Relaxed crystal structures

BiSc5Se4 (Immm), relaxed in r2SCAN:
{"group": "Immm", "cell": {"a": 3.942, "b": 5.602, "c": 19.67}, "sites": [["Bi", "2a", 0, 0, 0], ["Sc", "2d", 0.5, 0, 0.5], ["Sc", "4j", 0.5, 0, 0.1108], ["Sc", "4j", 0.5, 0, 0.301], ["Se", "4i", 0, 0, 0.2047], ["Se", "4i", 0, 0, 0.3991]]}

Sc2SeS (P-6m2), relaxed in r2SCAN:
{"group": "P-6m2", "cell": {"a": 3.711, "c": 6.48}, "sites": [["Sc", "2g", 0, 0, 0.2392], ["S", "1c", "1/3", "2/3", 0], ["Se", "1f", "2/3", "1/3", 0.5]]}

Sc2SeS (P63/mmc), relaxed in r2SCAN:
{"group": "P6_3/mmc", "cell": {"a": 3.722, "c": 12.608}, "sites": [["Sc", "4f", "1/3", "2/3", 0.6101], ["Se", "2c", "1/3", "2/3", 0.25], ["S", "2a", 0, 0, 0]]}

Sc2B2Se (P-6m2), relaxed in r2SCAN:
{"group": "P-6m2", "cell": {"a": 3.334, "c": 7.12}, "sites": [["Sc", "2g", 0, 0, 0.2642], ["Se", "1c", "1/3", "2/3", 0], ["B", "1d", "1/3", "2/3", 0.5], ["B", "1f", "2/3", "1/3", 0.5]]}

Sc2BeBSe (P-6m2), relaxed in r2SCAN:
{"group": "P-6m2", "cell": {"a": 3.548, "c": 6.906}, "sites": [["Sc", "2g", 0, 0, 0.2622], ["Se", "1c", "1/3", "2/3", 0], ["Be", "1d", "1/3", "2/3", 0.5], ["B", "1f", "2/3", "1/3", 0.5]]}

Sc2B2Se (R-3m), relaxed in r2SCAN:
{"group": "R-3m", "cell": {"a": 3.35, "c": 21.185}, "sites": [["Sc", "6c", 0, 0, 0.4211], ["Se", "3a", 0, 0, 0], ["B", "6c", 0, 0, 0.1709]]}

Sc2Si2Se (P-6m2), relaxed in r2SCAN:
{"group": "P-6m2", "cell": {"a": 3.893, "c": 7.111}, "sites": [["Sc", "2g", 0, 0, 0.2512], ["Se", "1c", "1/3", "2/3", 0], ["Si", "1d", "1/3", "2/3", 0.5], ["Si", "1f", "2/3", "1/3", 0.5]]}

Sc2SiBSe (P-6m2), relaxed in r2SCAN:
{"group": "P-6m2", "cell": {"a": 3.543, "c": 7.301}, "sites": [["Sc", "2g", 0, 0, 0.2515], ["Se", "1c", "1/3", "2/3", 0], ["Si", "1d", "1/3", "2/3", 0.5], ["B", "1f", "2/3", "1/3", 0.5]]}

Sc4Zr2Si3B3Se3 (P-62m), relaxed in r2SCAN:
{"group": "P-62m", "cell": {"a": 6.132, "c": 7.256}, "sites": [["Zr", "2e", 0, 0, 0.2611], ["Sc", "4h", "1/3", "2/3", 0.2512], ["Se", "3f", 0.3324, 0, 0], ["B", "3g", 0.328, 0, 0.5], ["Si", "3g", 0.6589, 0, 0.5]]}

Sc2SiBSe (R3m), relaxed in PBEsol:
{"group": "R3m", "cell": {"a": 3.526, "c": 21.483}, "sites": [["Sc", "3a", 0, 0, 0.4167], ["Sc", "3a", 0, 0, 0.5838], ["Se", "3a", 0, 0, 0.0011], ["B", "3a", 0, 0, 0.175], ["Si", "3a", 0, 0, 0.8311]]}

Sc2SiBSe (P63/mmc), relaxed in r2SCAN:
{"group": "P6_3/mmc", "cell": {"a": 3.548, "c": 14.495}, "sites": [["Sc", "4f", "1/3", "2/3", 0.1253], ["Se", "2a", 0, 0, 0], ["B", "2b", 0, 0, 0.25], ["Si", "2d", "1/3", "2/3", 0.75]]}
